Relaxed structures from a DFT study of an O vacancy near the interface of amorphous SiO2 on amorphous InGaZnO4 (model 2)

They can include metastable forms and reference structures, such as a clean host or a free molecule. Learned potentials proposed many of the starting structures, and made any amorphous part.

A reaction's end (Ga20H2In20O149Si35Zn20), relaxed in r2SCAN:
246
Lattice="11 0 0 0 11 0 0 0 26.7144" pbc="T T T"
O 6.993 1.441 0.148
In 8.404 5.776 0.09
In 0.001 9.029 0.069
Zn 9.034 1.153 0.233
O 3.527 9.044 0.156
O 7.257 3.942 0.532
Zn 10.733 3.511 0.618
O 6.714 6.901 0.747
O 6.808 9.479 0.908
Zn 5.908 0.171 0.991
O 9.753 10.541 0.993
Ga 2.552 10.513 1.11
Zn 2.667 7.552 1.243
O 9.74 7.805 1.299
Zn 2.364 2.545 1.726
O 3.967 6.236 1.696
O 4.239 0.04 1.798
O 9.545 2.401 1.787
O 1.45 9.169 1.819
O 1.028 4.066 2.016
O 9.083 5.323 2.095
O 1.635 0.844 2.159
In 8.498 9.227 2.27
Zn 10.573 0.723 2.449
Zn 10.711 6.556 2.363
In 7.901 3.432 2.586
In 5.728 6.658 2.6
O 1.496 6.826 2.944
O 3.543 3.32 2.966
In 2.849 5.238 3.197
O 6.61 1.994 3.362
O 7.478 7.636 3.46
Ga 4.573 10.254 3.468
O 8.949 10.812 3.543
O 6.759 5.061 3.645
Ga 1.642 8.581 3.644
O 3.546 8.747 3.714
In 0.071 3.607 3.799
Ga 8.499 5.978 3.841
O 6.375 10.185 3.76
Zn 4.825 2.39 4.024
Zn 1.929 0.826 4.266
O 0.173 1.634 4.25
Ga 7.371 0.664 4.433
O 9.154 4.063 4.402
O 4.444 6.251 4.427
O 10.077 6.728 4.43
O 3.869 0.62 4.493
O 0.928 10.007 4.622
O 1.551 4.636 5.084
Zn 6.894 8.676 5.118
Zn 10.1 0.09 5.153
Ga 5.74 5.134 5.334
Ga 3.73 7.708 5.47
O 1.804 7.769 5.548
O 8.644 1.339 5.647
O 4.574 3.64 5.598
O 5.043 9.006 5.97
Ga 2.776 3.616 6.141
In 0.26 6.327 6.127
O 6.662 6.72 6.123
O 8.317 9.565 6.106
O 6.186 0.961 6.238
O 2.376 1.798 6.284
In 9.05 3.241 6.41
O 7.052 4.213 6.408
In 4.312 0.069 6.512
Ga 1.097 9.472 6.465
O 10.998 10.966 6.935
O 9.564 5.303 7.123
O 3.997 6.671 7.052
Zn 7.874 0.377 7.287
Zn 6.161 2.684 7.28
Ga 7.74 5.776 7.325
O 2.701 9.867 7.263
Ga 0.907 1.477 7.416
O 10.903 3.012 7.418
O 10.877 8.307 7.442
Zn 5.596 7.742 7.496
Ga 9.057 8.825 7.58
O 2.817 4.115 7.905
O 8.058 2.263 8.117
O 1.096 6.094 8.191
Ga 3.016 5.938 8.396
O 8.198 7.39 8.351
O 4.413 0.612 8.58
Zn 0.038 4.497 8.667
O 8.39 10.113 8.791
Zn 3.352 2.52 8.883
O 5.41 3.06 9.015
O 1.685 1.438 9.091
O 7.208 5.218 9.081
O 5.432 8.745 9.051
Ga 0.676 7.797 9.226
In 3.547 9.699 9.17
O 2.603 7.71 9.567
Ga 8.626 2.701 9.786
Ga 8.73 6.166 9.8
O 4.233 5.719 9.862
Ga 5.726 4.592 10.041
O 0.534 9.562 10.028
Zn 9.849 10.549 10.032
O 9.52 4.378 10.131
O 9.963 1.49 10.166
O 10.326 7.076 10.23
In 7.051 8.948 10.297
In 5.268 1.319 10.403
Ga 0.692 1.986 10.511
O 1.053 3.809 10.809
O 3.721 2.657 10.877
O 7.355 2.176 11.057
Ga 3.707 7.077 11.138
O 3.503 10.587 11.056
O 7.879 7.103 11.166
O 6.113 10.628 11.296
O 8.732 9.741 11.541
Ga 2.721 3.907 11.672
In 1.579 10.111 11.748
Zn 10.589 4.68 11.888
O 5.322 7.849 11.85
O 0.914 1.095 12.089
O 3.023 5.67 12.245
In 9.633 7.937 12.261
O 2.732 8.27 12.295
In 7.622 0.466 12.422
Zn 6.698 3.57 12.375
In 6.66 6.312 12.702
In 4.423 9.644 12.744
O 10.79 6.308 12.829
Zn 1.45 7.093 13.185
O 0.313 9.047 13.308
O 6.139 1.977 13.384
O 2.549 3.43 13.444
O 8.067 4.655 13.446
O 10.373 3.486 13.56
O 8.963 0.753 13.85
O 8.119 7.483 13.812
O 2.419 10.509 13.812
In 0.929 2.085 13.886
O 5.608 10.592 14.12
In 3.4 5.093 14.298
O 5.202 6.282 14.35
Si 9.183 4.089 14.514
Si 1.116 9.869 14.497
Si 5.58 1.121 14.659
O 0.123 0.072 14.996
H 6.217 4.407 15.1
O 2.129 6.544 15.093
Si 9.479 10.961 15.125
O 4.122 1.632 15.171
O 8.955 9.451 15.208
H 6.097 3.718 15.333
Si 8.125 8.082 15.313
O 8.465 2.981 15.44
O 3.994 8.281 15.612
O 1.583 2.458 15.745
O 9.802 5.091 15.665
Si 5.258 7.268 15.668
O 6.559 8.183 15.746
O 1.408 8.952 15.79
O 6.555 1.284 15.959
Si 3.114 2.432 16.133
Si 2.497 7.802 16.069
O 3.762 4.026 16.203
O 9.08 0.675 16.512
Si 7.979 1.855 16.472
O 8.799 7.263 16.517
O 5.072 6.229 16.906
Si 9.349 5.843 17.033
Si 4.598 4.779 17.438
O 2.561 7.526 17.644
O 3.157 1.919 17.653
O 8.185 5.049 17.832
O 5.844 3.905 17.901
O 7.917 2.421 17.982
O 10.503 6.152 18.131
O 0.74 0.773 18.416
Si 7.353 3.837 18.496
O 3.594 4.903 18.668
Si 2.017 1.759 18.782
O 1.407 3.181 19.25
Si 2.549 7.924 19.213
O 9.871 9.762 19.266
O 2.961 9.462 19.468
Si 10.847 0.047 19.575
Si 10.819 6.532 19.685
O 1.085 7.529 19.744
O 2.893 1.083 19.969
O 7.355 3.897 20.108
O 3.602 7.066 20.073
Si 3.771 5.473 20.182
O 9.905 1.127 20.355
O 9.657 7.407 20.423
O 0.112 5.136 20.475
Si 2.55 10.614 20.542
Si 9.278 8.976 20.606
Si 1.247 3.982 20.65
O 5.238 5.252 20.744
O 0.952 10.529 20.656
O 2.635 4.731 21.05
O 7.687 9.045 20.969
Si 6.486 4.455 21.363
Si 9.387 0.58 21.802
O 0.965 2.854 21.775
O 9.812 9.965 21.839
O 7.765 0.533 21.907
O 3.194 10.492 21.989
O 5.874 3.242 22.238
Si 7.237 10.005 22.232
O 7.344 5.469 22.25
O 5.646 9.869 22.327
O 10.038 1.502 22.952
Si 4.403 10.612 23.031
Si 0.46 2.257 23.182
O 4.885 1.106 23.392
O 9.624 4.984 23.401
O 8.815 7.4 23.367
Si 8.262 5.873 23.519
Si 5.319 2.636 23.611
O 7.841 9.724 23.719
O 1.389 1.214 24.028
O 3.966 3.373 24.18
O 0.479 3.479 24.224
O 0.944 6.006 24.285
Si 8.874 8.659 24.388
O 3.89 9.919 24.386
Si 10.781 4.892 24.5
O 6.475 2.826 24.746
O 3.219 7.352 24.808
O 10.312 9.164 24.843
O 7.558 5.628 24.922
Si 2.06 6.376 25.398
Si 4.004 8.66 25.382
O 5.587 8.322 25.459
Si 1.218 1.266 25.657
Si 3.475 3.526 25.714
O 8.166 8.171 25.795
O 2.763 4.961 25.916
O 10.237 4.904 26.049
O 10.799 1.832 26.197
O 2.394 2.362 26.248
O 1.546 10.807 26.266
Si 6.382 2.905 26.369
O 1.306 7.147 26.602
Si 6.744 8.247 26.554
O 4.775 3.178 26.664

A reaction's end (Ga20H2In20O149Si35Zn20), relaxed in r2SCAN:
246
Lattice="11 0 0 0 11 0 0 0 26.7144" pbc="T T T"
O 6.993 1.441 0.148
In 8.403 5.776 0.09
In 0.001 9.03 0.069
Zn 9.034 1.154 0.233
O 3.527 9.045 0.156
O 7.257 3.942 0.532
Zn 10.734 3.511 0.618
O 6.714 6.901 0.747
O 6.808 9.479 0.907
Zn 5.908 0.171 0.992
O 9.753 10.542 0.994
Ga 2.552 10.514 1.11
Zn 2.667 7.552 1.243
O 9.741 7.806 1.299
Zn 2.364 2.546 1.726
O 3.967 6.236 1.696
O 4.239 0.04 1.799
O 9.545 2.402 1.787
O 1.449 9.169 1.819
O 1.028 4.067 2.017
O 9.083 5.324 2.095
O 1.635 0.845 2.159
In 8.498 9.227 2.27
Zn 10.573 0.723 2.449
Zn 10.711 6.556 2.363
In 7.901 3.432 2.586
In 5.728 6.658 2.6
O 1.496 6.826 2.944
O 3.543 3.32 2.966
In 2.849 5.238 3.197
O 6.61 1.994 3.362
O 7.478 7.637 3.46
Ga 4.573 10.255 3.468
O 8.949 10.813 3.543
O 6.759 5.062 3.645
Ga 1.642 8.582 3.644
O 3.546 8.747 3.714
In 0.071 3.607 3.799
Ga 8.499 5.978 3.841
O 6.375 10.185 3.759
Zn 4.825 2.39 4.024
Zn 1.929 0.826 4.266
O 0.173 1.635 4.25
Ga 7.371 0.665 4.433
O 9.154 4.063 4.402
O 4.444 6.251 4.427
O 10.077 6.728 4.43
O 3.869 0.62 4.494
O 0.928 10.007 4.622
O 1.551 4.636 5.084
Zn 6.895 8.677 5.118
Zn 10.1 0.091 5.153
Ga 5.74 5.135 5.334
Ga 3.73 7.708 5.47
O 1.804 7.769 5.548
O 8.644 1.339 5.647
O 4.574 3.64 5.598
O 5.043 9.007 5.97
Ga 2.776 3.616 6.141
In 0.26 6.327 6.127
O 6.662 6.721 6.123
O 8.317 9.566 6.106
O 6.186 0.961 6.238
O 2.376 1.798 6.284
In 9.05 3.241 6.41
O 7.052 4.213 6.408
In 4.312 0.069 6.512
Ga 1.097 9.472 6.465
O 10.998 10.966 6.935
O 9.564 5.303 7.123
O 3.997 6.672 7.052
Zn 7.874 0.378 7.287
Zn 6.162 2.685 7.28
Ga 7.74 5.776 7.325
O 2.701 9.867 7.263
Ga 0.907 1.477 7.416
O 10.903 3.012 7.419
O 10.877 8.308 7.442
Zn 5.596 7.743 7.495
Ga 9.057 8.825 7.58
O 2.818 4.115 7.905
O 8.058 2.263 8.117
O 1.096 6.094 8.191
Ga 3.016 5.939 8.395
O 8.198 7.391 8.35
O 4.413 0.613 8.58
Zn 0.038 4.497 8.668
O 8.39 10.113 8.791
Zn 3.352 2.52 8.883
O 5.411 3.061 9.015
O 1.685 1.438 9.091
O 7.208 5.218 9.081
O 5.433 8.746 9.05
Ga 0.676 7.797 9.226
In 3.547 9.7 9.17
O 2.603 7.71 9.566
Ga 8.625 2.701 9.787
Ga 8.73 6.166 9.8
O 4.233 5.72 9.862
Ga 5.726 4.593 10.04
O 0.534 9.562 10.028
Zn 9.848 10.549 10.032
O 9.52 4.378 10.131
O 9.962 1.49 10.166
O 10.326 7.076 10.23
In 7.051 8.948 10.297
In 5.269 1.32 10.403
Ga 0.691 1.986 10.511
O 1.053 3.808 10.809
O 3.722 2.658 10.877
O 7.354 2.177 11.058
Ga 3.706 7.077 11.138
O 3.502 10.587 11.056
O 7.879 7.104 11.166
O 6.113 10.629 11.296
O 8.732 9.741 11.541
Ga 2.721 3.906 11.673
In 1.579 10.111 11.749
O 5.322 7.849 11.849
Zn 10.588 4.679 11.89
O 0.914 1.094 12.089
O 3.022 5.669 12.245
In 9.632 7.936 12.261
O 2.732 8.27 12.296
In 7.623 0.466 12.422
Zn 6.7 3.569 12.378
In 6.659 6.309 12.699
In 4.424 9.644 12.743
O 10.789 6.307 12.829
Zn 1.449 7.092 13.185
O 0.312 9.046 13.308
O 6.14 1.975 13.385
O 2.551 3.429 13.445
O 8.072 4.654 13.443
O 10.376 3.485 13.561
O 8.964 0.755 13.849
O 8.116 7.483 13.811
O 2.418 10.51 13.812
In 0.931 2.083 13.886
O 5.608 10.59 14.121
In 3.4 5.093 14.298
O 5.201 6.282 14.35
Si 9.184 4.088 14.513
Si 1.116 9.868 14.497
Si 5.581 1.119 14.661
O 0.122 0.07 14.996
H 6.206 4.41 15.097
O 2.129 6.544 15.093
Si 9.479 10.962 15.124
O 4.123 1.63 15.172
O 8.95 9.453 15.206
H 6.108 3.716 15.327
Si 8.125 8.081 15.312
O 8.463 2.981 15.439
O 3.994 8.281 15.613
O 1.584 2.455 15.745
O 9.803 5.089 15.665
Si 5.258 7.267 15.669
O 6.56 8.18 15.75
O 1.408 8.951 15.79
O 6.556 1.282 15.96
Si 3.115 2.43 16.134
Si 2.497 7.801 16.069
O 3.762 4.025 16.203
O 9.082 0.677 16.512
Si 7.98 1.855 16.472
O 8.804 7.264 16.514
O 5.07 6.228 16.906
Si 9.35 5.843 17.032
Si 4.598 4.777 17.438
O 2.559 7.525 17.643
O 3.159 1.919 17.653
O 8.183 5.051 17.83
O 5.845 3.905 17.899
O 7.919 2.423 17.982
O 10.503 6.15 18.132
O 0.741 0.773 18.416
Si 7.353 3.838 18.495
O 3.594 4.901 18.669
Si 2.018 1.758 18.783
O 1.408 3.18 19.25
Si 2.548 7.923 19.213
O 9.871 9.762 19.265
O 2.96 9.461 19.468
Si 10.847 0.047 19.575
Si 10.819 6.531 19.685
O 1.085 7.528 19.746
O 2.893 1.082 19.97
O 7.356 3.898 20.106
O 3.602 7.065 20.072
Si 3.771 5.473 20.182
O 9.905 1.127 20.355
O 9.656 7.407 20.422
O 0.111 5.134 20.475
Si 2.55 10.613 20.542
Si 9.279 8.976 20.605
Si 1.247 3.982 20.65
O 5.238 5.251 20.744
O 0.952 10.528 20.656
O 7.687 9.045 20.969
O 2.635 4.731 21.05
Si 6.487 4.456 21.363
Si 9.387 0.579 21.802
O 0.965 2.853 21.774
O 9.812 9.965 21.839
O 7.765 0.533 21.907
O 3.194 10.489 21.989
O 5.875 3.243 22.238
O 7.345 5.47 22.25
Si 7.237 10.005 22.232
O 5.646 9.869 22.327
O 10.038 1.502 22.952
Si 4.403 10.612 23.03
Si 0.461 2.257 23.182
O 4.884 1.107 23.389
O 9.624 4.984 23.401
O 8.816 7.4 23.367
Si 8.262 5.874 23.518
Si 5.319 2.636 23.61
O 7.841 9.724 23.719
O 1.39 1.214 24.028
O 3.966 3.374 24.18
O 0.479 3.479 24.224
O 0.944 6.007 24.285
Si 8.874 8.659 24.388
O 3.891 9.92 24.387
Si 10.782 4.893 24.5
O 6.474 2.824 24.746
O 3.219 7.353 24.808
O 10.312 9.164 24.843
O 7.558 5.628 24.922
Si 2.06 6.377 25.398
Si 4.004 8.66 25.382
O 5.587 8.322 25.459
Si 1.218 1.266 25.657
Si 3.475 3.527 25.713
O 8.166 8.17 25.795
O 2.763 4.962 25.915
O 10.237 4.904 26.049
O 10.799 1.833 26.197
O 2.394 2.363 26.248
O 1.546 10.807 26.266
Si 6.382 2.905 26.368
O 1.306 7.148 26.602
Si 6.744 8.247 26.554
O 4.775 3.179 26.663

A reaction's end (Ga20H2In20O149Si35Zn20), relaxed in r2SCAN:
246
Lattice="11 0 0 0 11 0 0 0 26.7144" pbc="T T T"
In 8.379 5.756 0.074
In 10.987 9.042 0.08
Zn 9.017 1.165 0.24
O 6.976 1.431 0.158
O 3.52 9.062 0.153
O 7.245 3.929 0.524
Zn 10.721 3.52 0.621
O 6.701 6.893 0.737
O 6.8 9.471 0.911
Zn 5.888 0.151 0.986
O 9.739 10.559 1.005
Ga 2.541 10.526 1.115
Zn 2.656 7.569 1.24
O 9.736 7.835 1.321
Zn 2.348 2.562 1.726
O 3.954 6.252 1.69
O 4.223 0.055 1.806
O 9.532 2.416 1.793
O 1.439 9.182 1.82
O 1.012 4.083 2.02
O 9.066 5.335 2.085
O 1.618 0.86 2.164
In 8.488 9.249 2.284
Zn 10.701 6.564 2.356
Zn 10.557 0.744 2.458
In 7.889 3.447 2.592
In 5.718 6.675 2.59
O 1.484 6.841 2.945
O 3.526 3.338 2.967
In 2.837 5.257 3.193
O 6.597 2.024 3.387
O 7.462 7.657 3.458
Ga 4.558 10.28 3.481
O 6.747 5.084 3.642
Ga 1.615 8.597 3.644
O 8.931 10.849 3.554
O 3.522 8.774 3.713
In 0.058 3.628 3.806
Ga 8.487 5.998 3.831
O 6.361 10.212 3.759
Zn 4.809 2.417 4.026
Zn 1.911 0.838 4.257
O 0.164 1.657 4.267
O 9.142 4.082 4.408
O 4.435 6.277 4.412
O 10.065 6.747 4.419
O 3.847 0.649 4.5
Ga 7.356 0.688 4.451
O 0.905 10.029 4.619
O 1.539 4.654 5.091
Zn 6.876 8.701 5.117
Zn 10.075 0.12 5.166
Ga 5.726 5.169 5.331
Ga 3.712 7.741 5.447
O 1.782 7.794 5.547
O 4.559 3.668 5.606
O 8.624 1.376 5.676
O 5.018 9.044 5.963
In 0.235 6.347 6.127
O 6.641 6.766 6.127
O 8.307 9.589 6.09
O 6.167 0.975 6.245
Ga 2.762 3.64 6.153
O 2.373 1.821 6.321
In 9.038 3.282 6.438
O 7.039 4.253 6.399
In 4.281 0.107 6.524
Ga 1.079 9.499 6.462
O 10.98 10.994 6.941
O 3.977 6.693 7.011
O 9.549 5.343 7.108
Zn 6.14 2.712 7.234
Zn 7.857 0.429 7.311
Ga 7.743 5.831 7.306
O 2.678 9.902 7.266
Ga 0.887 1.504 7.426
O 10.857 8.342 7.44
O 10.881 3.039 7.458
Zn 5.555 7.782 7.494
Ga 9.037 8.863 7.573
O 2.777 4.143 7.919
O 8.03 2.313 8.159
O 1.063 6.126 8.189
Ga 2.971 5.991 8.348
O 8.189 7.435 8.372
O 4.369 0.653 8.602
Zn 0.099 4.488 8.745
O 8.377 10.16 8.775
Zn 3.308 2.53 8.898
O 5.369 3.072 8.956
O 7.219 5.247 9.039
O 5.42 8.793 9.048
O 1.615 1.462 9.129
Ga 0.661 7.848 9.215
In 3.523 9.74 9.178
O 2.581 7.764 9.525
O 4.242 5.827 9.743
Ga 8.522 2.791 9.847
Ga 5.66 4.652 9.834
Ga 8.722 6.205 9.814
O 0.541 9.622 10.008
Zn 9.849 10.577 9.993
O 9.473 4.432 10.17
O 10.324 7.125 10.236
O 9.825 1.527 10.302
In 7.033 8.982 10.312
In 5.237 1.342 10.443
Ga 0.589 1.998 10.533
O 0.976 3.841 10.733
O 3.745 2.757 10.881
Ga 3.72 7.11 11.084
O 3.53 10.624 11.077
O 7.24 2.341 11.152
O 7.898 7.122 11.215
O 6.169 10.686 11.316
H 6.058 4.801 11.429
O 8.753 9.752 11.498
Ga 2.627 3.924 11.654
In 1.582 10.154 11.747
O 5.341 7.883 11.821
Zn 10.546 4.705 11.915
O 0.92 1.143 12.108
O 3.058 5.684 12.156
O 2.722 8.268 12.248
In 7.78 0.539 12.334
In 9.717 7.988 12.256
Zn 6.553 3.435 12.826
O 10.827 6.326 12.842
In 4.391 9.636 12.782
In 6.747 6.569 12.857
Zn 1.58 6.927 13.155
O 0.283 9.138 13.251
O 2.264 3.571 13.401
O 6.279 1.655 13.5
H 5.089 4.014 13.477
O 7.897 4.796 13.461
O 10.164 3.513 13.565
O 9.167 0.757 13.767
O 2.463 10.451 13.799
In 0.793 2.157 13.908
O 8.231 7.681 13.899
In 3.666 4.962 14.182
O 5.517 10.362 14.306
O 5.325 6.45 14.378
Si 8.999 4.153 14.521
Si 1.149 9.825 14.474
Si 5.621 0.893 14.787
O 2.355 6.441 15.009
O 0.225 0.035 15.07
Si 9.583 0.06 15.136
O 4.193 1.574 15.191
O 8.087 3.087 15.341
Si 8.197 8.207 15.434
O 8.907 9.639 15.416
O 1.627 2.401 15.715
O 9.679 5.053 15.706
O 4.041 8.308 15.742
O 1.411 8.787 15.676
Si 5.322 7.32 15.759
O 6.652 8.184 15.937
Si 2.55 7.703 16.027
O 6.613 1.076 16.081
Si 3.152 2.381 16.118
O 3.818 3.964 16.174
O 9.258 0.987 16.41
Si 7.946 1.918 16.455
O 8.976 7.347 16.544
O 5.085 6.194 16.91
Si 9.333 5.874 17.072
Si 4.602 4.74 17.414
O 3.164 1.887 17.646
O 2.486 7.428 17.61
O 5.855 3.87 17.87
O 8.102 5.176 17.865
O 7.981 2.514 17.954
O 10.509 6.061 18.167
O 0.741 0.739 18.407
Si 7.349 3.89 18.494
O 3.6 4.843 18.65
Si 2.021 1.724 18.77
Si 2.526 7.873 19.166
O 1.409 3.143 19.251
O 9.86 9.738 19.262
O 2.937 9.416 19.409
Si 10.85 0.016 19.567
Si 10.82 6.487 19.71
O 1.08 7.489 19.754
O 2.894 1.034 19.953
O 3.6 7.032 20.017
O 7.352 3.904 20.105
Si 3.771 5.442 20.152
O 9.918 1.101 20.352
O 9.655 7.378 20.428
O 0.114 5.096 20.511
Si 2.55 10.557 20.506
Si 9.28 8.949 20.607
O 0.953 10.479 20.64
Si 1.257 3.946 20.651
O 5.235 5.247 20.732
O 2.644 4.704 21.035
O 7.69 9.02 20.976
Si 6.481 4.459 21.361
Si 9.395 0.558 21.797
O 0.989 2.817 21.778
O 9.816 9.942 21.839
O 7.772 0.514 21.899
O 3.202 10.419 21.95
O 5.873 3.25 22.243
O 7.339 5.481 22.239
Si 7.242 9.99 22.232
O 5.653 9.855 22.332
O 10.041 1.485 22.947
Si 4.392 10.594 23.006
Si 0.461 2.242 23.183
O 4.847 1.105 23.34
O 9.613 4.976 23.398
O 8.822 7.393 23.374
Si 8.255 5.871 23.512
Si 5.298 2.624 23.599
O 7.843 9.718 23.723
O 1.384 1.205 24.041
O 3.95 3.364 24.18
O 0.471 3.473 24.215
O 0.934 6.004 24.288
Si 8.874 8.654 24.393
O 3.882 9.922 24.375
Si 10.773 4.886 24.494
O 6.449 2.789 24.745
O 3.208 7.358 24.815
O 7.537 5.618 24.908
O 10.308 9.166 24.852
Si 2.048 6.379 25.401
Si 3.995 8.669 25.379
O 5.579 8.332 25.459
Si 1.203 1.27 25.666
Si 3.462 3.527 25.713
O 8.162 8.159 25.797
O 2.754 4.964 25.914
O 10.223 4.901 26.043
O 10.784 1.84 26.201
O 2.378 2.369 26.256
O 1.528 10.813 26.278
Si 6.364 2.889 26.367
O 1.294 7.149 26.606
Si 6.738 8.243 26.551
O 4.761 3.178 26.665

A reaction's end (Ga20H2In20O149Si35Zn20), relaxed in HSE06:
246
Lattice="11 0 0 0 11 0 0 0 26.7144" pbc="T T T"
In 8.347 5.683 0.045
O 6.957 1.398 0.122
In 0.007 9.041 0.076
O 3.539 9.063 0.128
Zn 9.019 1.144 0.202
O 7.232 3.89 0.524
Zn 10.713 3.509 0.62
O 6.729 6.865 0.735
Zn 5.884 0.094 0.934
O 6.83 9.434 0.909
O 9.758 10.554 0.981
Ga 2.555 10.536 1.104
Zn 2.692 7.574 1.229
O 9.797 7.862 1.352
O 9.502 2.391 1.744
Zn 2.344 2.586 1.73
O 3.995 6.271 1.719
O 4.243 0.024 1.802
O 1.478 9.182 1.812
O 0.986 4.079 2.029
O 9.06 5.331 2.054
O 1.647 0.868 2.151
Zn 10.737 6.538 2.334
In 8.526 9.238 2.268
Zn 10.568 0.757 2.426
In 7.911 3.431 2.591
In 5.758 6.665 2.6
O 1.52 6.84 2.942
O 3.519 3.356 2.979
In 2.882 5.281 3.214
O 6.615 2.031 3.395
O 7.488 7.648 3.454
Ga 4.571 10.277 3.484
O 8.944 10.822 3.534
O 6.775 5.079 3.646
Ga 1.655 8.596 3.638
O 3.549 8.772 3.736
In 0.106 3.635 3.842
Ga 8.514 5.987 3.803
O 6.369 10.205 3.776
Zn 4.815 2.416 4.027
O 0.172 1.655 4.223
Zn 1.925 0.833 4.261
Ga 7.376 0.675 4.419
O 9.168 4.056 4.374
O 4.461 6.279 4.432
O 10.098 6.694 4.406
O 3.871 0.637 4.513
O 0.937 10.016 4.617
Zn 10.106 0.115 5.142
O 1.563 4.666 5.095
Zn 6.898 8.692 5.118
Ga 5.756 5.155 5.333
Ga 3.733 7.731 5.475
O 1.804 7.791 5.547
O 8.634 1.344 5.643
O 4.577 3.68 5.592
O 5.047 9.023 5.979
Ga 2.79 3.647 6.15
In 0.268 6.361 6.115
O 6.655 6.725 6.138
O 8.322 9.571 6.11
O 6.178 0.976 6.27
O 2.366 1.841 6.278
In 9.033 3.246 6.384
O 7.063 4.225 6.409
In 4.324 0.077 6.528
Ga 1.111 9.498 6.465
O 0.021 10.994 6.917
O 9.568 5.317 7.088
O 3.974 6.707 7.061
Zn 7.872 0.384 7.284
Zn 6.176 2.701 7.298
Ga 7.75 5.787 7.323
O 2.712 9.887 7.275
Ga 0.905 1.513 7.409
O 10.879 3.029 7.381
O 10.887 8.338 7.442
Zn 5.582 7.753 7.502
Ga 9.064 8.835 7.58
O 2.832 4.144 7.908
O 8.07 2.279 8.12
O 1.08 6.113 8.179
O 8.22 7.391 8.334
Ga 2.999 5.966 8.4
O 4.399 0.632 8.599
Zn 10.962 4.54 8.601
O 8.393 10.114 8.79
Zn 3.338 2.55 8.905
O 5.42 3.085 9.032
O 1.659 1.494 9.09
O 7.201 5.25 9.08
O 5.44 8.77 9.054
Ga 0.664 7.818 9.231
In 3.557 9.707 9.179
O 2.585 7.721 9.572
Ga 8.626 2.716 9.791
Ga 8.716 6.198 9.807
O 4.22 5.745 9.865
Ga 5.715 4.633 10.03
O 0.522 9.576 10.041
Zn 9.839 10.562 10.043
O 9.515 4.4 10.115
O 9.955 1.506 10.188
O 10.309 7.105 10.231
In 7.045 8.989 10.296
In 5.28 1.353 10.396
Ga 0.682 1.994 10.534
O 3.741 2.676 10.89
O 1.051 3.791 10.887
O 7.358 2.201 11.069
O 3.478 10.556 11.065
Ga 3.676 7.075 11.156
O 7.852 7.142 11.158
O 6.109 10.665 11.276
O 8.713 9.753 11.543
Ga 2.724 3.893 11.711
In 1.561 10.101 11.759
Zn 10.579 4.678 11.909
O 5.282 7.86 11.864
O 0.917 1.089 12.104
O 3.027 5.657 12.263
In 9.601 7.947 12.267
O 2.696 8.258 12.306
In 7.61 0.476 12.417
Zn 6.739 3.561 12.442
In 6.624 6.322 12.676
In 4.387 9.635 12.747
O 10.755 6.323 12.819
Zn 1.413 7.094 13.212
O 0.291 9.044 13.313
O 6.142 1.946 13.395
O 2.571 3.428 13.483
O 8.081 4.645 13.489
O 10.374 3.459 13.582
O 8.08 7.489 13.803
O 2.394 10.496 13.816
O 8.912 0.691 13.878
In 0.946 2.085 13.893
O 5.565 10.573 14.114
In 3.403 5.102 14.313
O 5.199 6.278 14.362
Si 9.19 4.056 14.542
Si 1.094 9.861 14.5
Si 5.573 1.091 14.665
O 0.1 0.055 15.002
H 6.224 4.379 15.081
O 2.125 6.541 15.096
Si 9.462 10.92 15.145
O 4.129 1.626 15.182
O 8.971 9.4 15.248
H 6.054 3.697 15.309
Si 8.108 8.052 15.316
O 8.46 2.947 15.458
O 3.987 8.27 15.621
O 9.829 5.037 15.696
Si 5.252 7.261 15.678
O 1.592 2.425 15.751
O 6.55 8.177 15.762
O 1.4 8.94 15.786
O 6.55 1.24 15.96
Si 3.12 2.423 16.139
Si 2.49 7.797 16.07
O 3.758 4.02 16.21
O 9.065 0.636 16.529
Si 7.967 1.815 16.479
O 8.762 7.19 16.496
O 5.062 6.222 16.91
Si 9.357 5.806 17.043
Si 4.603 4.769 17.438
O 2.55 7.515 17.64
O 3.168 1.917 17.659
O 5.859 3.904 17.875
O 8.222 4.998 17.863
O 7.893 2.378 17.988
O 10.505 6.164 18.129
O 0.756 0.773 18.422
Si 7.353 3.803 18.496
O 3.617 4.888 18.679
Si 2.032 1.753 18.788
Si 2.555 7.916 19.206
O 1.427 3.173 19.259
O 9.887 9.764 19.259
O 2.964 9.453 19.449
Si 10.863 0.044 19.574
Si 10.828 6.532 19.68
O 1.099 7.517 19.747
O 2.909 1.068 19.968
O 7.329 3.863 20.103
O 3.615 7.065 20.059
Si 3.78 5.475 20.185
O 9.92 1.122 20.35
O 9.675 7.413 20.419
O 0.117 5.131 20.46
Si 2.563 10.599 20.529
Si 1.255 3.986 20.648
Si 9.296 8.979 20.594
O 0.967 10.522 20.65
O 5.238 5.258 20.762
O 2.635 4.745 21.048
O 7.707 9.047 20.957
Si 6.485 4.447 21.357
Si 9.403 0.578 21.794
O 0.972 2.868 21.778
O 9.826 9.966 21.828
O 7.785 0.527 21.907
O 3.216 10.453 21.968
O 5.876 3.246 22.242
O 7.37 5.46 22.215
Si 7.265 9.999 22.225
O 5.675 9.869 22.314
O 10.049 1.505 22.939
Si 4.422 10.598 23.005
Si 0.464 2.265 23.178
O 4.872 1.102 23.354
O 9.631 4.985 23.395
O 8.82 7.388 23.361
Si 8.266 5.864 23.493
Si 5.308 2.624 23.598
O 7.863 9.709 23.712
O 1.39 1.225 24.024
O 3.959 3.361 24.168
O 0.474 3.482 24.221
O 0.946 6.004 24.291
Si 8.885 8.639 24.386
O 3.93 9.907 24.365
Si 10.781 4.895 24.498
O 6.456 2.794 24.739
O 3.226 7.356 24.791
O 7.536 5.604 24.878
O 10.317 9.14 24.855
Si 2.071 6.382 25.388
Si 4.02 8.655 25.366
O 5.597 8.301 25.468
Si 1.215 1.282 25.65
Si 3.47 3.527 25.696
O 8.178 8.136 25.787
O 2.786 4.973 25.898
O 10.219 4.904 26.037
O 10.795 1.838 26.183
O 2.378 2.387 26.24
O 1.554 10.83 26.262
Si 6.355 2.859 26.358
Si 6.763 8.211 26.549
O 4.758 3.161 26.65
O 1.33 7.152 26.595
